Relaxed structures: Fd-3m La2Zr2O7(110) on I-42d AgAlS2(110)

2 cells of La2Zr2O7(110) on 4 of AgAlS2(110), with [1-12] along [1-11]; the film is strained by +4.5% and −3.5% in the plane and +0.0% along its normal. The learned potential PET-MAD placed the film on the substrate, for up to three pairs of terminations. DFT then relaxed up to 6 Å on each side of the interface, with the rest of the substrate held and the rest of the film rigid, and the same atoms of each slab alone.

The interface (36 Ag, 36 Al, 40 La, 140 O, 72 S and 40 Zr atoms), relaxed in r2SCAN+rVV10:
364
Lattice="-13.0684 0 0 -3.4366 -12.696 0 0 0 51.2" pbc="T T F"
S -11.866 -8.868 6.576
S -5.332 -8.868 6.576
S -13.415 -2.52 6.576
S -6.881 -2.52 6.576
S -14.049 -11.82 7.24
S -7.515 -11.82 7.24
S -9.064 -5.472 7.24
S -2.53 -5.472 7.24
Al -13.537 -9.697 7.619
Al -7.003 -9.697 7.619
Ag -11.269 -6.707 7.557
Ag -4.735 -6.707 7.557
Al -8.552 -3.349 7.619
Al -2.018 -3.349 7.619
Ag -12.818 -0.359 7.557
Ag -6.283 -0.359 7.557
Ag -10.991 -9.421 8.876
Ag -4.457 -9.421 8.876
Ag -12.54 -3.073 8.876
Ag -6.005 -3.073 8.876
S -14.984 -8.654 8.958
S -8.45 -8.654 8.958
S -9.999 -2.306 8.958
S -3.465 -2.306 8.958
Al -14.776 -6.403 9.098
Al -8.242 -6.403 9.098
Al -9.791 -0.055 9.098
Al -3.257 -0.055 9.098
S -11.117 -11.972 9.347
S -4.582 -11.972 9.347
S -12.665 -5.624 9.347
S -6.131 -5.624 9.347
S -14.346 -12.072 10.955
S -7.812 -12.072 10.955
S -9.361 -5.723 10.955
S -2.827 -5.723 10.955
Al -16.5 -12.694 11.14
Al -9.966 -12.694 11.14
Al -11.514 -6.347 11.14
Al -4.98 -6.347 11.14
Ag -14 -9.556 11.151
Ag -7.466 -9.556 11.151
Ag -9.015 -3.208 11.151
Ag -2.48 -3.208 11.151
S -11.631 -8.601 11.274
S -5.097 -8.601 11.274
S -13.18 -2.253 11.274
S -6.646 -2.253 11.274
S -10.871 -11.763 12.972
S -4.337 -11.763 12.972
S -12.42 -5.415 12.972
S -5.886 -5.415 12.972
Al -10.745 -9.522 13.149
Al -4.211 -9.522 13.149
Ag -8.253 -6.348 13.149
Ag -1.718 -6.348 13.149
Al -12.294 -3.174 13.149
Al -5.76 -3.174 13.149
Ag -9.801 0 13.149
Ag -3.267 0 13.149
S -15.133 -8.868 13.327
S -8.598 -8.868 13.327
S -10.147 -2.52 13.327
S -3.613 -2.52 13.327
S -11.865 -8.868 14.989
S -5.331 -8.868 14.989
S -13.414 -2.52 14.989
S -6.88 -2.52 14.989
Al -14.012 -9.522 15.167
Al -7.478 -9.522 15.167
Ag -11.52 -6.348 15.167
Ag -4.985 -6.348 15.167
Al -9.027 -3.174 15.167
Al -2.493 -3.174 15.167
Ag -6.534 0 15.167
Ag 0 0 15.167
S -14.138 -11.763 15.345
S -7.604 -11.763 15.345
S -9.153 -5.415 15.345
S -2.619 -5.415 15.345
S -14.913 -8.588 17.007
S -8.379 -8.588 17.007
S -9.927 -2.241 17.007
S -3.393 -2.241 17.007
Ag -10.745 -9.522 17.185
Ag -4.211 -9.522 17.185
Al -8.253 -6.348 17.185
Al -1.718 -6.348 17.185
Ag -12.294 -3.174 17.185
Ag -5.76 -3.174 17.185
Al -9.801 0 17.185
Al -3.267 0 17.185
S -11.091 -12.042 17.363
S -4.557 -12.042 17.363
S -12.64 -5.694 17.363
S -6.106 -5.694 17.363
S -7.835 -11.983 19.011
S -2.914 -5.641 18.963
Ag -8.703 -3.218 18.988
S -14.373 -12.052 19.087
Al -11.424 -6.345 19.135
S -9.264 -5.722 19.08
Al -3.468 -12.691 19.215
S -11.734 -8.562 19.247
Al -5.04 -6.401 19.231
Al -6.513 -0.017 19.186
Ag -14.166 -9.445 19.305
Ag -7.701 -9.451 19.368
S -5.252 -8.642 19.392
Ag -2.557 -3.091 19.378
S -13.19 -2.245 19.36
S -6.409 -2.26 19.517
Ag -14.504 -6.647 20.7
S -11.171 -11.649 20.762
S -4.515 -11.855 21.05
S -12.258 -5.406 20.966
Al -10.787 -9.447 21.088
Al -12.057 -3.171 21.076
S -5.824 -5.51 21.159
S -9.88 -2.485 21.215
Ag -3.41 -0.086 21.248
Al -4.624 -9.607 21.355
S -2.438 -8.946 21.443
Al -5.522 -3.282 21.367
S -8.764 -8.636 21.52
Ag -13.427 -12.621 21.574
Ag -8.351 -6.116 21.592
S -3.421 -2.557 21.803
Al -13.996 -10.09 22.538
S -12.224 -8.773 22.665
Al -8.72 -3.666 22.714
Ag -7.095 -0.426 22.65
Ag -12.662 -0.088 22.805
S -8.388 -11.82 22.967
S -2.102 -5.685 22.961
S -12.864 -2.591 23.047
Ag -4.387 -6.775 23.099
Al -1.847 -3.494 23.247
S -6.742 -2.771 23.217
S -5.654 -9.051 23.276
Al -7.926 -9.69 23.412
Ag -11.635 -5.684 23.372
S -14.147 -11.756 23.903
S -9.188 -5.395 23.881
O -8.729 -9.549 24.962
O -1.969 -3.25 24.967
O -12.542 -6.108 25.373
La -4.102 -2.004 25.428
Zr -9.343 -11.615 25.535
La -12.441 -8.549 25.542
Zr -1.569 -5.586 25.516
O -7.41 -12.446 25.637
O -14.704 -7.618 25.787
O -3.572 -5.356 25.79
O -6.338 -0.934 25.823
O -11.363 -11.008 25.916
O -11.065 -7.864 27.238
La -11.107 -5.371 27.244
O -5.301 -3.275 27.181
O -13.571 -9.709 27.279
La -8.663 -8.459 27.254
O -14.063 -4.833 27.3
La -13.596 -2.166 27.291
O -2.799 -1.545 27.317
O -3.89 -12.421 27.368
Zr -12.678 -11.662 27.386
La -6.208 -11.674 27.396
O -8.944 -11.056 27.399
O -6.575 -9.366 27.429
O -8.785 -6.01 27.374
O -11.501 -3.111 27.405
Zr -7.035 -2.006 27.449
O -8.813 -0.984 27.395
Zr -4.546 -5.286 27.506
Zr -15.337 -8.427 27.573
O -3.937 -7.303 27.732
O -14.108 -12.202 28.819
O -5.96 -5.857 28.836
O -7.881 -3.264 28.811
O -11.618 -11.131 28.942
O -3.078 -9.682 28.883
O -6.193 -1.074 28.944
O -14.373 -7.483 28.994
O -3.428 -4.689 29.011
Zr -16.148 -11.796 29.149
Zr -7.986 -5.381 29.149
La -10.347 -2.18 29.128
La -5.546 -8.493 29.194
Zr -9.546 -11.615 29.295
La -11.927 -8.497 29.279
Zr -14.383 -5.286 29.278
La -3.72 -2.115 29.283
O -12.414 -5.829 29.499
O -7.602 -12.222 29.564
O -5.056 -11.247 29.634
O -9.617 -9.587 29.592
O -7.941 -7.45 29.584
O -9.926 -4.804 29.599
O -1.306 -3.255 29.552
O -12.702 -1.148 29.57
O -10.297 -12.208 31.148
La -12.891 -11.698 31.148
Zr -6.354 -11.697 31.149
O -15.481 -11.191 31.149
O -13.082 -9.336 31.149
La -15.297 -8.522 31.149
Zr -8.764 -8.524 31.149
O -4.443 -7.71 31.149
O -10.622 -7.436 31.147
O -2.045 -5.86 31.148
La -4.638 -5.35 31.148
Zr -11.17 -5.35 31.149
O -7.229 -4.843 31.149
O -4.83 -2.988 31.149
Zr -13.579 -2.176 31.149
La -7.045 -2.174 31.149
O -9.259 -1.362 31.149
O -2.369 -1.088 31.147
O -6.903 -9.612 31.151
O -11.719 -3.264 31.151
O -7.601 -12.219 32.735
O -5.109 -11.179 32.737
O -9.59 -9.602 32.736
O -7.934 -7.445 32.734
O -12.417 -5.871 32.735
O -9.924 -4.831 32.737
O -1.337 -3.254 32.736
O -12.75 -1.097 32.734
Zr -16.156 -11.697 33.056
Zr -9.622 -11.697 33.055
La -12.029 -8.523 33.054
La -5.498 -8.524 33.055
Zr -14.438 -5.349 33.055
Zr -7.904 -5.349 33.056
La -10.314 -2.177 33.055
La -3.777 -2.175 33.054
O -14.136 -12.213 33.377
O -11.642 -11.181 33.374
O -3.057 -9.6 33.373
O -14.468 -7.445 33.376
O -5.884 -5.865 33.377
O -3.39 -4.832 33.374
O -7.873 -3.252 33.373
O -6.216 -1.097 33.376
O -3.763 -12.208 34.961
Zr -12.888 -11.697 34.962
La -6.357 -11.698 34.961
O -8.947 -11.191 34.962
O -13.437 -9.612 34.964
O -6.548 -9.336 34.962
Zr -15.298 -8.524 34.961
La -8.763 -8.522 34.962
O -10.977 -7.71 34.962
O -4.088 -7.436 34.959
O -8.579 -5.86 34.961
La -11.172 -5.35 34.961
Zr -4.636 -5.35 34.962
O -13.763 -4.843 34.962
O -5.185 -3.264 34.964
O -11.364 -2.988 34.962
La -13.579 -2.174 34.962
Zr -7.045 -2.176 34.961
O -2.725 -1.362 34.962
O -8.903 -1.088 34.959
O -14.135 -12.219 36.548
O -3.055 -9.602 36.549
O -14.468 -7.445 36.547
O -5.883 -5.871 36.548
O -7.871 -3.254 36.549
O -6.215 -1.097 36.547
O -11.643 -11.179 36.55
O -3.39 -4.831 36.55
Zr -16.156 -11.697 36.868
Zr -9.622 -11.697 36.868
La -12.032 -8.524 36.867
La -5.495 -8.523 36.867
Zr -14.438 -5.349 36.868
Zr -7.903 -5.349 36.868
La -10.311 -2.175 36.867
La -3.78 -2.177 36.867
O -7.602 -12.213 37.19
O -5.108 -11.181 37.187
O -9.591 -9.6 37.186
O -7.934 -7.445 37.189
O -12.418 -5.865 37.19
O -9.924 -4.832 37.187
O -1.338 -3.252 37.186
O -12.75 -1.097 37.189
O -10.297 -12.208 38.774
La -12.891 -11.698 38.774
Zr -6.354 -11.697 38.775
O -15.481 -11.191 38.775
O -6.903 -9.612 38.777
O -13.082 -9.336 38.775
La -15.297 -8.522 38.774
Zr -8.764 -8.524 38.774
O -4.443 -7.71 38.774
O -10.622 -7.436 38.772
O -2.045 -5.86 38.774
La -4.638 -5.35 38.774
Zr -11.17 -5.35 38.775
O -7.229 -4.843 38.775
O -11.719 -3.264 38.777
O -4.83 -2.988 38.775
Zr -13.579 -2.176 38.774
La -7.045 -2.174 38.774
O -9.259 -1.362 38.774
O -2.369 -1.088 38.772
O -5.096 -11.156 40.31
O -7.914 -7.437 40.301
O -9.912 -4.808 40.31
O -12.729 -1.089 40.301
O -7.591 -12.233 40.362
O -9.597 -9.584 40.364
O -12.407 -5.885 40.362
O -1.344 -3.237 40.364
Zr -9.544 -11.631 40.58
La -11.955 -8.463 40.621
Zr -14.36 -5.283 40.58
La -3.702 -2.115 40.621
Zr -16.221 -11.749 40.805
La -5.517 -8.54 40.79
Zr -7.968 -5.402 40.805
La -10.333 -2.193 40.79
O -11.625 -11.111 40.929
O -14.408 -7.446 40.92
O -3.373 -4.764 40.929
O -6.155 -1.098 40.92
O -3.043 -9.648 41.149
O -7.859 -3.3 41.149
O -14.18 -12.188 41.152
O -5.928 -5.84 41.152
O -3.939 -7.32 42.409
O -8.755 -0.972 42.409
Zr -12.698 -11.677 42.468
O -9.014 -11.239 42.512
O -6.658 -9.423 42.503
Zr -15.229 -8.341 42.459
Zr -4.446 -5.329 42.468
O -13.83 -4.891 42.512
O -11.473 -3.075 42.503
Zr -6.976 -1.993 42.459
O -3.993 -12.398 42.565
O -8.809 -6.05 42.565
La -6.334 -11.697 42.663
O -13.486 -9.642 42.685
La -8.758 -8.5 42.67
O -11.158 -7.848 42.674
La -11.15 -5.349 42.663
O -5.233 -3.294 42.685
La -13.574 -2.152 42.67
O -2.906 -1.5 42.674
O -14.539 -7.455 44.149
O -6.287 -1.107 44.149
O -11.672 -11.253 44.163
O -3.419 -4.905 44.163
Zr -9.494 -11.596 44.362
La -12.218 -8.653 44.42
Zr -14.31 -5.248 44.362
La -3.965 -2.305 44.42
O -7.574 -12.25 44.644
O -9.613 -9.567 44.632
O -12.39 -5.902 44.644
O -1.361 -3.219 44.632

The strained slab of Fd-3m La2Zr2O7(110) alone (40 La, 140 O and 40 Zr atoms), relaxed in r2SCAN+rVV10:
220
Lattice="-13.0684 0 0 -3.4366 -12.696 0 0 0 33.6" pbc="T T F"
O -9.421 -9.616 7.101
O -1.187 -3.257 7.105
O -7.559 -12.388 7.164
O -12.384 -6.032 7.16
La -12.378 -8.392 7.334
La -4.11 -2.059 7.34
Zr -9.491 -11.564 7.419
Zr -14.315 -5.206 7.421
O -11.582 -11.325 7.643
O -14.562 -7.493 7.622
O -3.339 -4.966 7.641
O -6.303 -1.156 7.619
O -13.51 -9.637 9.08
La -8.751 -8.521 9.089
O -11.132 -7.821 9.11
O -5.249 -3.287 9.092
La -13.565 -2.167 9.097
O -2.873 -1.472 9.117
O -3.955 -12.385 9.208
La -6.292 -11.696 9.175
O -8.775 -6.04 9.209
La -11.109 -5.347 9.177
Zr -12.701 -11.643 9.29
O -8.985 -11.227 9.268
O -6.626 -9.413 9.26
Zr -15.276 -8.355 9.336
Zr -4.45 -5.296 9.294
O -13.804 -4.874 9.268
O -11.44 -3.065 9.259
Zr -7.021 -2.006 9.335
O -3.962 -7.314 9.375
O -8.776 -0.965 9.376
O -14.16 -12.179 10.649
O -5.909 -5.831 10.649
O -3.047 -9.643 10.664
O -7.864 -3.297 10.659
O -11.621 -11.093 10.831
O -14.412 -7.443 10.842
O -3.368 -4.749 10.834
O -6.161 -1.094 10.844
Zr -16.199 -11.752 10.984
La -5.535 -8.501 10.998
Zr -7.948 -5.405 10.983
La -10.347 -2.152 10.996
La -11.953 -8.48 11.143
La -3.703 -2.132 11.144
Zr -9.542 -11.631 11.195
Zr -14.358 -5.283 11.196
O -7.591 -12.226 11.419
O -9.586 -9.586 11.418
O -12.406 -5.878 11.418
O -1.334 -3.239 11.419
O -5.097 -11.181 11.451
O -7.899 -7.445 11.468
O -9.914 -4.832 11.45
O -12.716 -1.097 11.466
O -10.294 -12.207 13.008
La -12.887 -11.697 13.008
Zr -6.351 -11.697 13.008
O -15.478 -11.19 13.008
O -6.899 -9.612 13.011
O -13.079 -9.335 13.008
La -15.294 -8.521 13.008
Zr -8.76 -8.524 13.008
O -4.44 -7.71 13.008
O -10.618 -7.436 13.006
O -2.042 -5.859 13.008
Zr -11.166 -5.349 13.008
La -4.635 -5.349 13.008
O -7.225 -4.842 13.008
O -11.715 -3.264 13.011
O -4.826 -2.988 13.008
Zr -13.576 -2.175 13.008
La -7.041 -2.173 13.008
O -9.256 -1.362 13.008
O -2.366 -1.088 13.006
O -7.598 -12.218 14.595
O -5.105 -11.178 14.596
O -9.586 -9.601 14.596
O -7.93 -7.444 14.593
O -12.414 -5.87 14.595
O -9.921 -4.83 14.596
O -1.334 -3.253 14.596
O -12.746 -1.096 14.593
Zr -16.153 -11.696 14.915
Zr -9.618 -11.696 14.914
La -12.026 -8.522 14.913
La -5.494 -8.524 14.914
Zr -14.434 -5.348 14.914
Zr -7.9 -5.348 14.915
La -10.31 -2.176 14.914
La -3.773 -2.174 14.913
O -14.133 -12.212 15.236
O -11.639 -11.18 15.233
O -3.053 -9.599 15.233
O -14.465 -7.444 15.235
O -5.881 -5.864 15.236
O -3.386 -4.832 15.233
O -7.869 -3.251 15.233
O -6.212 -1.097 15.235
O -3.76 -12.207 16.82
Zr -12.885 -11.697 16.821
La -6.353 -11.697 16.82
O -8.943 -11.19 16.821
O -13.434 -9.612 16.824
O -6.545 -9.335 16.821
Zr -15.294 -8.524 16.82
La -8.76 -8.521 16.821
O -10.974 -7.71 16.821
O -4.084 -7.436 16.819
O -8.576 -5.859 16.82
La -11.169 -5.349 16.82
Zr -4.632 -5.349 16.821
O -13.759 -4.842 16.821
O -5.181 -3.264 16.824
O -11.361 -2.988 16.821
La -13.575 -2.173 16.821
Zr -7.042 -2.175 16.82
O -2.721 -1.362 16.821
O -8.9 -1.088 16.819
O -14.132 -12.218 18.407
O -11.639 -11.178 18.409
O -3.052 -9.601 18.409
O -14.464 -7.444 18.406
O -5.88 -5.87 18.407
O -3.387 -4.83 18.409
O -7.868 -3.253 18.409
O -6.212 -1.096 18.406
Zr -16.152 -11.696 18.727
Zr -9.619 -11.696 18.727
La -12.029 -8.524 18.727
La -5.492 -8.522 18.726
Zr -14.435 -5.348 18.727
Zr -7.9 -5.348 18.727
La -10.308 -2.174 18.726
La -3.776 -2.176 18.727
O -7.599 -12.212 19.049
O -5.105 -11.18 19.046
O -9.588 -9.599 19.046
O -7.931 -7.444 19.048
O -12.415 -5.864 19.049
O -9.921 -4.832 19.046
O -1.335 -3.251 19.046
O -12.746 -1.097 19.048
O -10.294 -12.207 20.633
La -12.887 -11.697 20.633
Zr -6.351 -11.697 20.634
O -15.478 -11.19 20.634
O -6.899 -9.612 20.636
O -13.079 -9.335 20.634
La -15.294 -8.521 20.634
Zr -8.76 -8.524 20.633
O -4.44 -7.71 20.634
O -10.618 -7.436 20.632
O -2.042 -5.859 20.633
Zr -11.166 -5.349 20.634
La -4.635 -5.349 20.633
O -7.225 -4.842 20.634
O -11.715 -3.264 20.636
O -4.826 -2.988 20.634
Zr -13.576 -2.175 20.633
La -7.041 -2.173 20.634
O -9.256 -1.362 20.634
O -2.366 -1.088 20.632
O -7.588 -12.232 22.221
O -5.093 -11.155 22.169
O -9.593 -9.584 22.224
O -7.91 -7.437 22.16
O -12.404 -5.884 22.221
O -9.909 -4.807 22.169
O -1.341 -3.236 22.224
O -12.726 -1.089 22.16
Zr -9.54 -11.63 22.439
Zr -14.356 -5.282 22.439
La -11.951 -8.462 22.48
La -3.699 -2.114 22.48
La -5.513 -8.54 22.649
La -10.329 -2.192 22.649
Zr -16.217 -11.749 22.664
Zr -7.965 -5.401 22.664
O -11.622 -11.111 22.788
O -14.404 -7.446 22.78
O -3.369 -4.763 22.788
O -6.152 -1.098 22.78
O -14.177 -12.188 23.011
O -3.039 -9.647 23.008
O -5.924 -5.84 23.011
O -7.855 -3.299 23.008
Zr -12.695 -11.676 24.327
Zr -15.226 -8.341 24.319
O -3.936 -7.319 24.268
Zr -4.443 -5.328 24.327
Zr -6.973 -1.993 24.319
O -8.752 -0.971 24.268
O -3.99 -12.397 24.424
O -9.011 -11.239 24.371
O -6.654 -9.422 24.362
O -8.806 -6.049 24.424
O -13.827 -4.891 24.371
O -11.47 -3.074 24.362
La -6.331 -11.697 24.522
O -13.482 -9.642 24.544
La -8.754 -8.5 24.529
O -11.155 -7.847 24.534
La -11.147 -5.348 24.522
O -5.23 -3.293 24.544
La -13.57 -2.152 24.529
O -2.902 -1.499 24.534
O -11.668 -11.252 26.022
O -14.536 -7.455 26.008
O -3.416 -4.904 26.022
O -6.283 -1.107 26.008
Zr -9.49 -11.595 26.221
Zr -14.306 -5.247 26.221
La -12.214 -8.652 26.28
La -3.962 -2.304 26.28
O -7.57 -12.249 26.503
O -9.61 -9.566 26.491
O -12.386 -5.901 26.503
O -1.357 -3.218 26.491
